Relaxed surfaces of TlLaSe2 (R-3m)

Miller indices refer to the conventional cell with roughly a = 4.4 Å, c = 22.9 Å. A slab's termination, or an adsorbate's site, needn't be the most stable one. Unless it was free, the lattice is the bulk crystal's, which may come from another functional.

A (0001) slab (4 La, 8 Se and 4 Tl atoms), relaxed in r2SCAN+rVV10:
16
Lattice="4.3874 0 0 0 7.5992 0 0 0 30.8472" pbc="T T F"
Tl 0 0.14 8.187
Se 2.194 6.413 9.937
Se 0 2.474 10.053
La 0 5.052 11.551
La 2.194 1.277 11.691
Se 2.194 3.867 13.224
Se 0 7.531 13.285
Tl 2.194 6.31 15.392
Tl 0 2.555 15.455
Se 2.194 1.334 17.562
Se 0 4.999 17.624
La 0 7.588 19.156
La 2.194 3.814 19.296
Se 2.194 6.391 20.794
Se 0 2.453 20.911
Tl 2.194 1.127 22.66

A (0001) slab (2 La, 4 Se and 2 Tl atoms), relaxed in r2SCAN+rVV10 with the first 3 atoms held:
8
Lattice="4.3874 0 0 -2.1937 3.7996 0 0 0 28.6799" pbc="T T F"
La 2.194 1.267 11.622
Se 0 0 13.256
Tl 0 2.533 15.424
Tl 0 0 8.027
Se 0 2.533 9.798
Se 2.194 1.267 17.202
La 0 0 19.073
Se 0 2.533 20.461
